Relaxed point defects in RbAlTe2 (I4/mcm)

Each is one defect in a periodic cell, named by the atoms that it adds and removes. Nearby atoms may have rearranged, and its site needn't be the most stable one. Unless it was free, the lattice is the bulk crystal's, which may come from another functional.

One Te vacancy (Al12Rb12Te23, charge +2), loosely relaxed in r2SCAN+rVV10:
47
Lattice="4.3937 4.3937 10.4725 -4.3937 -4.3937 10.4725 8.7873 -8.7873 0" pbc="T T T"
Rb 4.271 -4.294 1.736
Rb 0.097 -0.117 1.732
Te 5.935 -7.247 3.401
Te 3.016 -1.373 3.484
Al 4.488 -8.691 5.171
Al 0.026 -4.372 5.23
Rb 4.383 -4.332 5.235
Rb 0.063 -0.017 5.243
Te 5.828 -10.207 6.921
Te 2.986 -7.349 6.928
Te 7.479 -5.696 7.017
Te 1.436 -2.965 6.974
Te 5.833 -1.381 6.975
Te 3.005 1.429 6.973
Al 3.685 -9.5 8.131
Al 0.03 -4.362 8.728
Rb 4.402 -4.34 8.717
Rb 0.055 0.008 8.711
Al 4.396 0.002 8.717
Al 8.866 -4.312 8.789
Te 2.861 -10.315 10.467
Te 1.441 -5.792 10.468
Te 10.234 -5.801 10.466
Te -1.393 -2.944 10.469
Te 7.387 -2.937 10.469
Te 2.983 -1.394 10.47
Te 5.798 1.402 10.47
Al 8.867 -4.313 12.146
Al 0.03 -4.363 12.209
Rb 4.402 -4.342 12.221
Rb 0.053 0.006 12.225
Al 4.396 0.002 12.221
Al 3.68 -9.502 12.807
Te 7.481 -5.692 13.922
Te 5.826 -10.203 14.014
Te 2.988 -7.35 14.008
Te 1.434 -2.963 13.96
Te 5.833 -1.382 13.962
Te 3.008 1.431 13.966
Al 0.026 -4.37 15.707
Rb 4.383 -4.333 15.702
Rb 0.063 -0.016 15.695
Al 4.486 -8.693 15.767
Te 5.937 -7.249 17.533
Te 3.015 -1.373 17.455
Rb 4.272 -4.293 19.201
Rb 0.098 -0.115 19.205

One Te vacancy (Al12Rb12Te23, charge -2), relaxed in r2SCAN+rVV10:
47
Lattice="4.3937 4.3937 10.4725 -4.3937 -4.3937 10.4725 8.7873 -8.7873 0" pbc="T T T"
Rb 8.733 -8.651 1.728
Rb 4.533 -4.449 1.731
Te 5.765 -7.421 3.466
Te 2.976 -1.422 3.474
Rb 8.752 -8.813 5.224
Rb 4.375 -4.425 5.214
Al 8.752 -4.43 5.202
Al 4.376 -0.024 5.251
Te 5.806 -10.271 6.857
Te 2.92 -7.362 6.863
Te 7.326 -5.846 6.986
Te 1.401 -2.999 6.968
Te 5.778 -1.428 7.011
Te 2.969 1.382 7.007
Rb 8.606 -8.775 8.72
Rb 4.393 -4.55 8.72
Al 0 -4.4 8.716
Al 8.741 -4.433 8.707
Al 4.376 -0.015 8.751
Al 4.8 -8.386 8.871
Te 3.18 -10.012 10.467
Te 10.148 -5.851 10.467
Te 1.392 -5.815 10.471
Te -1.408 -3 10.469
Te 7.332 -3.02 10.47
Te 2.934 -1.435 10.468
Te 5.804 1.414 10.469
Al 4.805 -8.389 12.057
Rb 8.61 -8.78 12.22
Rb 4.393 -4.554 12.218
Al 0 -4.398 12.224
Al 8.742 -4.435 12.23
Al 4.376 -0.016 12.186
Te 5.778 -1.429 13.926
Te 2.971 1.383 13.928
Te 7.325 -5.844 13.953
Te 1.405 -3 13.973
Te 5.814 -10.272 14.082
Te 2.926 -7.359 14.073
Rb 8.752 -8.813 15.715
Rb 4.374 -4.427 15.723
Al 8.751 -4.426 15.733
Al 4.377 -0.023 15.686
Te 5.765 -7.422 17.469
Te 2.978 -1.42 17.462
Rb 8.734 -8.65 19.209
Rb 4.533 -4.447 19.206

One Te vacancy (Al12Rb12Te23, charge +1, atomic moments summing to 0.4 μB), loosely relaxed in r2SCAN+rVV10:
47
Lattice="4.3937 4.3937 10.4725 -4.3937 -4.3937 10.4725 8.7873 -8.7873 0" pbc="T T T"
Rb 4.343 -4.312 1.736
Rb 0.08 -0.055 1.733
Te 5.935 -7.245 3.462
Te 3.013 -1.373 3.485
Al 4.46 -8.719 5.149
Al 0.022 -4.374 5.222
Rb 4.392 -4.35 5.244
Rb 0.042 -0.006 5.251
Te 5.831 -10.212 6.867
Te 2.978 -7.345 6.872
Te 1.432 -2.966 6.97
Te 5.827 -1.383 6.987
Te 3.007 1.426 6.987
Te 7.456 -5.719 7.076
Al 3.599 -9.582 8.035
Al 0.032 -4.363 8.728
Rb 4.406 -4.364 8.716
Rb 0.027 0.014 8.71
Al 4.412 0.017 8.726
Al 8.89 -4.287 8.769
Te 2.958 -10.219 10.469
Te 1.444 -5.787 10.468
Te 10.251 -5.775 10.468
Te -1.388 -2.948 10.469
Te 7.411 -2.919 10.469
Te 2.993 -1.385 10.468
Te 5.817 1.422 10.47
Al 0.032 -4.364 12.209
Rb 4.407 -4.364 12.221
Al 8.889 -4.289 12.167
Rb 0.027 0.014 12.226
Al 4.411 0.016 12.213
Al 3.599 -9.583 12.903
Te 7.455 -5.717 13.861
Te 1.437 -2.969 13.964
Te 5.828 -1.385 13.95
Te 3.01 1.429 13.952
Te 5.832 -10.21 14.071
Te 2.979 -7.345 14.065
Al 0.024 -4.373 15.715
Rb 4.392 -4.35 15.693
Rb 0.042 -0.006 15.686
Al 4.46 -8.719 15.788
Te 5.939 -7.245 17.471
Te 3.014 -1.374 17.453
Rb 4.343 -4.311 19.201
Rb 0.08 -0.053 19.205

One Te vacancy (Al12Rb12Te23, charge -1, atomic moments summing to 0.4 μB), relaxed in r2SCAN+rVV10:
47
Lattice="4.3937 4.3937 10.4725 -4.3937 -4.3937 10.4725 8.7873 -8.7873 0" pbc="T T T"
Rb 8.757 -8.731 1.735
Rb 4.453 -4.426 1.738
Te 5.78 -7.407 3.502
Te 2.978 -1.413 3.479
Rb 8.773 -8.788 5.222
Rb 4.396 -4.41 5.216
Al 4.384 -0.01 5.235
Al 4.381 -8.801 5.294
Te 5.793 -10.217 6.983
Te 2.977 -7.382 6.987
Te 7.354 -5.819 6.964
Te 1.41 -2.983 6.969
Te 5.788 -1.422 6.987
Te 2.971 1.394 6.985
Rb 8.681 -8.768 8.72
Rb 4.406 -4.483 8.722
Al 0.006 -4.39 8.715
Al 8.768 -4.411 8.698
Al 4.383 -0.008 8.732
Al 4.616 -8.573 8.966
Te 3.004 -10.175 10.466
Te 1.398 -5.809 10.469
Te 10.15 -5.839 10.468
Te -1.403 -2.991 10.471
Te 7.35 -3.017 10.467
Te 2.959 -1.418 10.469
Te 5.801 1.404 10.471
Al 4.617 -8.574 11.967
Rb 8.683 -8.769 12.217
Rb 4.406 -4.483 12.215
Al 0.006 -4.393 12.225
Al 8.768 -4.411 12.236
Al 4.382 -0.009 12.208
Te 2.979 -7.382 13.946
Te 5.797 -10.214 13.953
Te 7.354 -5.818 13.971
Te 1.412 -2.985 13.969
Te 5.789 -1.423 13.952
Te 2.97 1.394 13.953
Al 4.381 -8.801 15.641
Rb 8.774 -8.788 15.714
Rb 4.396 -4.41 15.72
Al 4.384 -0.01 15.703
Te 5.779 -7.405 17.434
Te 2.98 -1.414 17.461
Rb 8.758 -8.731 19.202
Rb 4.453 -4.426 19.198

One Rb vacancy (Al12Rb11Te24, charge -1), relaxed in r2SCAN+rVV10:
47
Lattice="4.3937 4.3937 10.4725 -4.3937 -4.3937 10.4725 8.7873 -8.7873 0" pbc="T T T"
Rb 4.401 -4.396 1.742
Te 5.76 -7.362 3.453
Te 3.034 -1.421 3.453
Rb 0.004 0 4.775
Al 4.38 -8.756 5.223
Rb 4.398 -4.395 5.215
Al 4.415 -0.032 5.223
Te 7.391 -5.811 6.921
Te 1.403 -2.972 6.919
Te 5.774 -10.169 6.977
Te 2.964 -7.354 6.974
Te 5.831 -1.438 6.972
Te 3.019 1.38 6.978
Rb 0.004 0 8.579
Al 4.366 -8.767 8.728
Al 0.03 -4.354 8.721
Rb 4.398 -4.396 8.703
Al 8.766 -4.433 8.722
Al 4.431 -0.022 8.725
Te 5.812 -7.357 10.443
Te 2.979 -1.424 10.442
Te 2.965 -10.138 10.496
Te 1.432 -5.793 10.455
Te 10.127 -5.847 10.483
Te 7.361 -2.996 10.455
Te -1.335 -2.94 10.478
Te 5.821 1.358 10.494
Al 4.41 -8.756 12.211
Al 0.031 -4.379 12.21
Rb 4.398 -4.398 12.21
Al 8.762 -4.407 12.213
Rb 0.003 0.002 12.219
Al 4.387 -0.031 12.21
Te 5.84 -10.138 13.938
Te 2.956 1.349 13.936
Te 2.996 -7.359 13.97
Te 7.36 -5.807 13.98
Te 1.434 -2.984 13.979
Te 5.797 -1.43 13.971
Al 4.438 -8.763 15.699
Rb 4.397 -4.396 15.724
Al 4.356 -0.024 15.699
Rb 0.008 0.003 15.832
Te 5.818 -7.388 17.5
Te 2.971 -1.393 17.502
Rb 4.399 -4.396 19.203
Rb 0.007 -0.003 19.667

One Al vacancy (Al11Rb12Te24, charge -3), relaxed in r2SCAN+rVV10:
47
Lattice="4.3937 4.3937 10.4725 -4.3937 -4.3937 10.4725 8.7873 -8.7873 0" pbc="T T T"
Rb 8.773 -8.51 1.74
Rb 4.683 -4.41 1.741
Te 5.799 -7.385 3.515
Te 2.982 -1.404 3.479
Rb 8.791 -8.765 5.241
Rb 4.419 -4.389 5.234
Al 4.395 0.001 5.245
Al 4.395 -8.786 5.275
Te 7.398 -5.771 6.92
Te 5.806 -10.204 6.966
Te 2.981 -7.372 6.964
Te 1.413 -2.985 6.963
Te 5.778 -1.396 7.035
Te 3.007 1.393 7.035
Rb 8.765 -8.737 8.712
Al 0 -4.394 8.705
Rb 4.447 -4.408 8.715
Al 8.788 -4.395 8.679
Al 4.394 0 8.793
Al 4.396 -8.785 8.854
Te 2.901 -10.281 10.283
Te 5.892 -7.289 10.282
Te 1.401 -5.794 10.436
Te -1.395 -2.988 10.435
Te 10.188 -5.801 10.492
Te 7.392 -2.982 10.49
Te 2.964 -1.423 10.531
Te 5.822 1.425 10.532
Rb 8.499 -8.773 12.214
Rb 4.406 -4.671 12.211
Al 0 -4.394 12.204
Al 8.787 -4.394 12.233
Al 4.394 -0.001 12.23
Te 1.41 -2.987 13.948
Te 7.382 -5.792 13.991
Te 5.803 -1.423 13.954
Te 2.986 1.424 13.953
Te 5.921 -10.325 14.134
Te 2.867 -7.25 14.133
Al 4.394 -8.787 15.526
Rb 8.764 -8.791 15.707
Rb 4.393 -4.414 15.714
Al 4.394 0 15.685
Te 5.782 -7.408 17.394
Te 2.983 -1.411 17.435
Rb 8.735 -8.771 19.188
Rb 4.419 -4.444 19.184

One Al vacancy (Al11Rb12Te24, charge -2, atomic moments summing to 0.5 μB), relaxed in r2SCAN+rVV10:
47
Lattice="4.3937 4.3937 10.4725 -4.3937 -4.3937 10.4725 8.7873 -8.7873 0" pbc="T T T"
Rb 8.784 -8.567 1.741
Rb 4.623 -4.396 1.746
Te 5.809 -7.381 3.511
Te 2.978 -1.405 3.459
Al 4.394 -8.787 5.249
Rb 8.777 -8.78 5.239
Rb 4.393 -4.404 5.237
Te 5.813 -10.213 6.935
Te 2.977 -7.359 6.935
Te 7.385 -5.799 6.998
Te 1.414 -2.986 6.957
Te 5.789 -1.388 6.996
Te 3.007 1.394 6.996
Al 4.395 -8.786 8.742
Rb 8.796 -8.764 8.717
Al 0.002 -4.392 8.703
Rb 4.415 -4.383 8.725
Al 8.788 -4.393 8.73
Al 4.395 0 8.769
Te 2.948 -10.213 10.302
Te 5.844 -7.359 10.3
Te 1.401 -5.802 10.436
Te -1.409 -2.993 10.435
Te 10.192 -5.808 10.507
Te 7.383 -2.978 10.507
Te 2.965 -1.417 10.508
Te 5.823 1.417 10.509
Rb 8.559 -8.78 12.219
Rb 4.4 -4.613 12.214
Al 0.002 -4.392 12.192
Al 8.788 -4.393 12.243
Al 4.393 0 12.217
Te 1.416 -2.987 13.936
Te 5.806 -1.417 13.942
Te 2.983 1.418 13.942
Te 7.373 -5.799 13.982
Te 5.881 -10.254 14.144
Te 2.908 -7.32 14.141
Al 4.394 -8.787 15.652
Rb 8.786 -8.778 15.711
Al 0 -4.394 15.691
Rb 4.403 -4.401 15.712
Al 4.393 0 15.679
Te 2.981 -1.406 17.434
Te 5.802 -7.385 17.47
Rb 8.768 -8.797 19.198
Rb 4.386 -4.414 19.191

One interstitial Te atom (Al12Rb12Te25, charge -2), relaxed in r2SCAN+rVV10:
49
Lattice="4.3937 4.3937 10.4725 -4.3937 -4.3937 10.4725 8.7873 -8.7873 0" pbc="T T T"
Rb 8.528 -8.851 1.716
Rb 4.211 -4.462 1.735
Te 2.93 -1.458 3.449
Te 5.719 -7.322 3.607
Rb 8.732 -8.666 5.176
Rb 4.37 -4.446 5.218
Al 8.706 -4.365 5.224
Al 4.306 -0.03 5.204
Te 5.877 -10.127 6.867
Te 1.361 -3.039 6.917
Te 5.696 -1.432 6.944
Te 2.911 1.389 6.942
Te 2.927 -7.45 7.08
Te 7.375 -5.67 7.056
Rb 4.224 -4.36 8.644
Rb 8.665 -8.848 8.692
Al 4.765 -8.503 8.676
Al 0.126 -4.613 8.673
Al 4.281 -0.036 8.699
Al 8.828 -4.096 8.923
Te 1.472 -6.085 10.446
Te -1.201 -3.239 10.412
Te 10.374 -2.47 10.435
Te 2.836 -1.41 10.44
Te 5.662 1.402 10.443
Te 4.649 -10.228 10.516
Te 5.92 -6.858 10.452
Te 9.953 -6.074 10.454
Te 6.848 -2.997 10.457
Al 8.831 -4.103 11.979
Rb 8.634 -8.871 12.185
Al 0.106 -4.593 12.189
Al 4.281 -0.039 12.184
Al 4.794 -8.451 12.291
Rb 4.213 -4.358 12.252
Te 2.926 -7.42 13.851
Te 7.381 -5.67 13.857
Te 5.698 -1.441 13.934
Te 1.348 -3.03 13.956
Te 2.903 1.369 13.951
Te 5.883 -10.11 14.086
Rb 8.739 -8.657 15.724
Rb 4.382 -4.429 15.675
Al 8.714 -4.377 15.704
Al 4.316 -0.041 15.675
Te 5.712 -7.301 17.301
Te 2.936 -1.471 17.421
Rb 8.554 -8.811 19.183
Rb 4.191 -4.474 19.162

One interstitial Te atom (Al12Rb12Te25, charge -1, atomic moments summing to 0.6 μB), relaxed in r2SCAN+rVV10:
49
Lattice="4.3937 4.3937 10.4725 -4.3937 -4.3937 10.4725 8.7873 -8.7873 0" pbc="T T T"
Rb 8.601 -8.862 1.741
Rb 4.151 -4.332 1.8
Te 2.92 -1.396 3.467
Te 5.736 -7.35 3.588
Rb 8.749 -8.705 5.192
Rb 4.379 -4.441 5.221
Al 8.756 -4.413 5.188
Al 4.332 -0.011 5.216
Te 5.9 -10.178 6.893
Te 1.383 -3.017 6.927
Te 5.708 -1.446 6.945
Te 7.388 -5.727 7.008
Te 2.922 1.39 6.952
Te 2.96 -7.448 7.053
Al 4.748 -8.557 8.629
Al 0.046 -4.478 8.697
Rb 4.251 -4.411 8.66
Rb -0.034 -0.037 8.688
Al 4.297 -0.044 8.698
Al 8.815 -4.192 8.821
Te 5.982 -7.043 10.448
Te 1.4 -5.96 10.448
Te 10.025 -5.978 10.449
Te -1.306 -3.093 10.448
Te 10.168 -2.291 10.449
Te 2.89 -1.445 10.449
Te 5.665 1.401 10.448
Te 4.232 -10.269 10.461
Te 6.938 -3.066 10.453
Al 8.814 -4.195 12.08
Al 0.046 -4.478 12.199
Rb 4.25 -4.412 12.238
Rb -0.035 -0.04 12.21
Al 4.297 -0.045 12.199
Al 4.757 -8.548 12.281
Te 2.96 -7.447 13.849
Te 7.388 -5.729 13.896
Te 2.921 1.387 13.948
Te 5.904 -10.176 14.014
Te 1.384 -3.016 13.969
Te 5.71 -1.446 13.952
Rb 8.753 -8.701 15.71
Rb 4.38 -4.438 15.678
Al 8.757 -4.413 15.714
Al 4.332 -0.014 15.682
Te 5.736 -7.348 17.309
Te 2.919 -1.397 17.43
Rb 4.147 -4.333 19.098
Rb 8.601 -8.854 19.163

One interstitial Rb atom (Al12Rb13Te24, charge +1), loosely relaxed in r2SCAN+rVV10:
49
Lattice="4.3937 4.3937 10.4725 -4.3937 -4.3937 10.4725 8.7873 -8.7873 0" pbc="T T T"
Rb 4.314 -4.336 1.797
Rb 0.225 -0.403 1.868
Te 5.84 -7.56 3.375
Te 3.042 -1.427 3.538
Al 8.818 -4.454 5.25
Rb 4.478 -4.381 5.185
Rb -0.032 -0.076 5.244
Al 4.439 -0.023 5.266
Te 3.092 -7.244 6.82
Te 7.344 -5.931 6.89
Te 1.414 -2.989 6.943
Te 5.841 -1.449 6.99
Te 2.941 1.304 6.984
Te 5.718 -10.236 7.069
Al 4.614 -8.413 8.63
Al 8.733 -4.683 8.704
Rb 4.4 -4.374 8.712
Al -0.08 -4.298 8.704
Rb -0.017 -0.172 8.699
Al 4.34 -0.132 8.715
Te 2.878 -8.857 10.467
Te 6.139 -7.182 10.468
Te 10.119 -6.183 10.469
Te 1.318 -5.603 10.47
Te 7.516 -3.106 10.469
Rb 11.258 -3.1 10.469
Te -1.607 -2.968 10.469
Te 2.939 -1.524 10.469
Te 5.798 1.218 10.469
Al 8.732 -4.684 12.233
Rb 4.4 -4.374 12.226
Al -0.081 -4.298 12.235
Rb -0.018 -0.172 12.24
Al 4.341 -0.133 12.224
Al 4.614 -8.413 12.305
Te 5.718 -10.235 13.867
Te 5.839 -1.452 13.949
Te 7.344 -5.931 14.049
Te 1.415 -2.991 13.994
Te 2.941 1.304 13.954
Te 3.093 -7.246 14.116
Al 8.817 -4.453 15.687
Rb -0.033 -0.075 15.694
Al 4.439 -0.023 15.672
Rb 4.478 -4.382 15.752
Te 3.042 -1.426 17.401
Te 5.841 -7.559 17.561
Rb 4.313 -4.336 19.14
Rb 0.226 -0.401 19.07

One interstitial Al atom (Al13Rb12Te24, charge +3), loosely relaxed in r2SCAN+rVV10:
49
Lattice="4.3937 4.3937 10.4725 -4.3937 -4.3937 10.4725 8.7873 -8.7873 0" pbc="T T T"
Rb 4.413 -4.263 1.777
Rb 0.18 -0.03 1.776
Te 5.838 -7.4 3.448
Te 3.041 -1.404 3.505
Al 0.057 -4.391 5.181
Rb 4.326 -4.359 5.221
Rb 0.078 -0.114 5.23
Al 8.687 -4.552 5.299
Te 5.844 -10.231 6.93
Te 3.005 -7.391 6.929
Te 7.197 -6.044 6.91
Te 1.449 -3.007 6.956
Te 5.848 -1.437 7.005
Te 3.016 1.409 7.01
Al 4.503 -8.733 8.563
Al 8.523 -4.723 8.592
Al 0.051 -4.398 8.715
Rb 4.311 -4.364 8.718
Rb 0.077 -0.13 8.712
Al 4.431 -0.017 8.734
Al 10.173 -3.064 9.906
Te 3.15 -10.077 10.499
Te 5.806 -7.436 10.499
Te 1.46 -5.804 10.477
Te 10.264 -5.701 10.461
Te -1.347 -2.985 10.479
Te 7.543 -2.97 10.456
Te 3.022 -1.424 10.474
Te 5.84 1.388 10.479
Al 0.054 -4.396 12.231
Rb 4.344 -4.376 12.237
Rb 0.072 -0.098 12.239
Al 4.431 -0.02 12.21
Al 8.752 -4.483 12.393
Al 4.563 -8.676 12.482
Te 5.854 -1.44 13.922
Te 3.018 1.412 13.918
Te 7.336 -5.899 13.996
Te 1.448 -3.001 13.991
Te 5.864 -10.225 14.113
Te 3.011 -7.376 14.114
Al 0.042 -4.402 15.736
Al 8.806 -4.43 15.681
Rb 4.403 -4.343 15.725
Rb 0.102 -0.045 15.713
Te 3.058 -1.396 17.406
Te 5.787 -7.463 17.657
Rb 4.348 -4.186 19.165
Rb 0.267 -0.1 19.167

One interstitial Al atom (Al13Rb12Te24, charge +2, atomic moments summing to 0.5 μB), relaxed in r2SCAN+rVV10:
49
Lattice="4.3937 4.3937 10.4725 -4.3937 -4.3937 10.4725 8.7873 -8.7873 0" pbc="T T T"
Rb 4.427 -4.303 1.774
Rb 0.144 -0.018 1.766
Te 5.817 -7.421 3.453
Te 3.042 -1.405 3.505
Al 8.71 -4.527 5.225
Al 0.047 -4.4 5.205
Rb 4.339 -4.363 5.214
Rb 0.079 -0.099 5.22
Te 7.194 -6.039 6.815
Te 5.835 -10.237 6.972
Te 3.008 -7.397 6.965
Te 1.454 -3.007 6.962
Te 5.842 -1.439 7.001
Te 3.014 1.397 7.007
Al 4.518 -8.717 8.641
Al 8.493 -4.744 8.583
Al 0.05 -4.399 8.719
Rb 4.341 -4.373 8.712
Rb 0.072 -0.098 8.708
Al 4.432 -0.019 8.734
Al 10.197 -3.042 9.883
Te 5.906 -7.339 10.466
Te 1.454 -5.802 10.479
Te 10.217 -5.768 10.483
Te -1.352 -2.994 10.478
Te 7.479 -3.005 10.482
Te 3.024 -1.425 10.476
Te 5.837 1.386 10.486
Te 3.207 -10.022 10.609
Al 0.056 -4.391 12.234
Rb 4.366 -4.373 12.238
Rb 0.076 -0.077 12.242
Al 4.429 -0.023 12.221
Al 4.628 -8.608 12.42
Al 8.737 -4.498 12.368
Te 5.844 -1.44 13.946
Te 3.015 1.398 13.939
Te 5.886 -10.22 14.033
Te 3.021 -7.348 14.033
Te 7.339 -5.895 14.03
Te 1.455 -2.996 13.993
Al 0.044 -4.402 15.734
Rb 4.411 -4.386 15.739
Al 8.81 -4.431 15.71
Rb 0.062 -0.033 15.733
Te 3.043 -1.405 17.428
Te 5.714 -7.527 17.602
Rb 4.377 -4.25 19.182
Rb 0.205 -0.072 19.187

Te in place of one Rb atom (Al12Rb11Te25, charge +1), relaxed in r2SCAN+rVV10:
48
Lattice="4.3937 4.3937 10.4725 -4.3937 -4.3937 10.4725 8.7873 -8.7873 0" pbc="T T T"
Rb 4.389 -4.398 1.665
Te 8.813 -8.746 2.718
Te 5.967 -7.522 3.329
Te 2.809 -1.25 3.313
Rb 4.4 -4.405 5.143
Al 8.663 -4.495 5.2
Al 0.12 -4.314 5.197
Rb -0.013 -0.045 5.87
Te 3.059 -7.379 6.839
Te 5.717 -1.41 6.832
Te 5.774 -10.285 7.039
Te 7.267 -5.83 6.979
Te 1.525 -2.986 6.979
Te 2.992 1.487 7.032
Al 4.36 -8.767 8.682
Al 8.778 -4.459 8.679
Rb 4.403 -4.402 8.704
Al 0.02 -4.348 8.681
Al 4.416 -0.024 8.68
Rb 0.008 0.009 8.988
Te 2.867 -10.156 10.353
Te 10.186 -5.87 10.416
Te 1.389 -5.798 10.427
Te 7.398 -3.006 10.415
Te -1.374 -2.908 10.404
Te 5.912 1.357 10.353
Te 5.767 -7.387 10.464
Te 3.022 -1.408 10.468
Al 4.257 -8.796 12.085
Al 8.783 -4.482 12.106
Al 0.014 -4.298 12.103
Al 4.519 0.012 12.101
Rb 4.396 -4.395 12.184
Rb 0.017 0.005 12.326
Te 5.635 -10.356 13.787
Te 3.164 1.571 13.813
Te 2.958 -7.404 13.918
Te 7.413 -5.814 13.939
Te 1.376 -2.974 13.946
Te 5.832 -1.398 13.912
Rb 4.391 -4.401 15.644
Al 8.897 -4.493 15.683
Al -0.119 -4.294 15.679
Rb 0.009 -0.008 15.83
Te 5.758 -7.486 17.346
Te 3.026 -1.316 17.355
Rb 4.39 -4.403 19.054
Rb 0.011 -0.003 19.654

Te in place of one Rb atom (Al12Rb11Te25, charge +3), loosely relaxed in r2SCAN+rVV10:
48
Lattice="4.3937 4.3937 10.4725 -4.3937 -4.3937 10.4725 8.7873 -8.7873 0" pbc="T T T"
Rb 4.292 -4.482 1.736
Te 2.781 -1.166 3.298
Te 5.808 -7.425 3.499
Rb 8.689 -8.84 5.198
Rb 4.222 -4.501 5.254
Al 8.426 -4.322 5.377
Te 5.649 -1.444 6.843
Te 2.914 1.453 6.933
Te 5.858 -10.279 7.025
Te 7.237 -5.886 7.018
Te 1.293 -3.043 7.047
Te 2.967 -7.537 7.091
Al 0.052 -4.733 8.584
Al 4.523 -8.85 8.748
Rb 8.84 -8.706 8.689
Al 8.775 -4.506 8.74
Rb 4.348 -4.379 8.735
Al 4.328 -0.009 8.672
Te 7.393 -3.04 10.442
Te 5.773 1.364 10.43
Te 5.844 -7.339 10.479
Te 1.422 -5.923 10.469
Te 10.273 -5.799 10.472
Te -1.299 -2.962 10.469
Te 2.959 -1.422 10.451
Te 3.195 -10.361 10.641
Te 5.242 -12.26 12.241
Al 4.364 -8.548 12.218
Al 0.2 -4.397 12.201
Al 8.824 -4.44 12.198
Rb 4.449 -4.341 12.21
Al 4.364 0.011 12.207
Rb 0.123 0.096 12.216
Te 1.458 -2.96 13.947
Te 3.01 1.475 13.934
Te 5.823 -10.052 13.965
Te 2.841 -7.344 13.957
Te 7.391 -5.825 13.967
Te 5.764 -1.411 13.975
Al 8.811 -4.469 15.747
Rb 4.423 -4.441 15.687
Al -0.07 -4.273 15.667
Rb 0.102 0.044 15.736
Al 4.292 -0.022 15.675
Te 5.762 -7.508 17.366
Te 2.918 -1.56 17.401
Rb 4.31 -4.576 19.155
Rb -0.026 -0.115 19.252

Te in place of one Rb atom (Al12Rb11Te25, charge -1, atomic moments summing to 1.1 μB), loosely relaxed in r2SCAN+rVV10:
48
Lattice="4.3937 4.3937 10.4725 -4.3937 -4.3937 10.4725 8.7873 -8.7873 0" pbc="T T T"
Rb 4.385 -4.394 1.745
Te -0.01 -0.015 1.768
Te 5.705 -7.335 3.51
Te 3.004 -1.442 3.46
Rb 8.744 -8.771 5.174
Rb 4.358 -4.402 5.218
Al 4.392 -0.042 5.215
Te 1.404 -2.986 6.934
Te 5.755 -10.17 6.986
Te 2.93 -7.357 7.008
Te 7.357 -5.794 6.964
Te 5.813 -1.459 6.952
Te 3.01 1.369 6.98
Al 4.344 -8.781 8.747
Rb 8.785 -8.778 8.682
Al 0.023 -4.379 8.714
Rb 4.38 -4.405 8.718
Al 8.748 -4.409 8.741
Al 4.422 -0.054 8.716
Te -1.343 -2.941 10.439
Te 5.855 1.304 10.447
Te 2.941 -10.168 10.497
Te 5.784 -7.379 10.475
Te 1.402 -5.814 10.466
Te 10.119 -5.827 10.483
Te 7.339 -2.985 10.478
Te 2.973 -1.435 10.455
Al 4.389 -8.799 12.233
Rb 8.782 -8.785 12.222
Al -0.016 -4.388 12.2
Rb 4.369 -4.412 12.217
Al 8.759 -4.387 12.232
Al 4.396 -0.025 12.198
Te 2.959 1.34 13.947
Te 5.839 -10.129 13.989
Te 2.98 -7.367 13.969
Te 7.352 -5.805 13.978
Te 1.413 -3.007 13.962
Te 5.791 -1.446 13.953
Al 4.404 -8.762 15.718
Rb 4.373 -4.401 15.724
Al 8.731 -4.36 15.72
Al 4.372 -0.035 15.692
Rb 0.002 0.002 15.757
Te 5.804 -7.386 17.497
Te 2.984 -1.422 17.472
Rb 4.385 -4.423 19.209
Rb 0.011 -0.03 19.3

Te in place of one Rb atom (Al12Rb11Te25, charge -3), loosely relaxed in r2SCAN+rVV10:
48
Lattice="4.3937 4.3937 10.4725 -4.3937 -4.3937 10.4725 8.7873 -8.7873 0" pbc="T T T"
Rb 4.37 -4.398 1.75
Te -0.095 -0.115 1.767
Te 5.728 -7.296 3.499
Te 2.973 -1.426 3.484
Rb 8.777 -8.76 5.065
Al 4.305 -8.65 5.211
Rb 4.327 -4.371 5.183
Al 4.463 -0.142 5.206
Te 7.299 -5.798 6.852
Te 1.363 -3.04 6.918
Te 5.691 -10.085 6.976
Te 2.869 -7.289 6.989
Te 5.881 -1.545 6.977
Te 3.102 1.302 6.982
Rb 8.8 -8.758 8.615
Al 4.269 -8.706 8.745
Al 8.657 -4.483 8.72
Rb 4.355 -4.399 8.713
Al 4.519 -0.102 8.741
Al 0.034 -4.374 8.762
Te 10.134 -5.811 10.409
Te 2.945 -10.158 10.465
Te 5.788 -7.358 10.46
Te 1.406 -5.814 10.512
Te 7.328 -2.99 10.485
Te -1.311 -2.905 10.454
Te 3.003 -1.427 10.47
Te 5.866 1.316 10.461
Al 4.398 -8.825 12.203
Rb 8.826 -8.742 12.227
Al -0.051 -4.38 12.235
Rb 4.39 -4.393 12.212
Al 8.84 -4.376 12.2
Al 4.396 0.038 12.232
Te 2.981 -7.363 13.928
Te 5.859 -10.109 13.974
Te 7.372 -5.775 13.96
Te 1.427 -3.005 13.976
Te 5.772 -1.472 13.955
Te 2.979 1.359 14.015
Al 4.419 -8.746 15.676
Rb 4.385 -4.426 15.73
Al 4.275 -0.136 15.712
Rb 0.013 0.005 15.828
Te 5.767 -7.415 17.516
Te 2.978 -1.495 17.597
Rb 4.404 -4.447 19.235
Rb 0.032 0.014 19.406
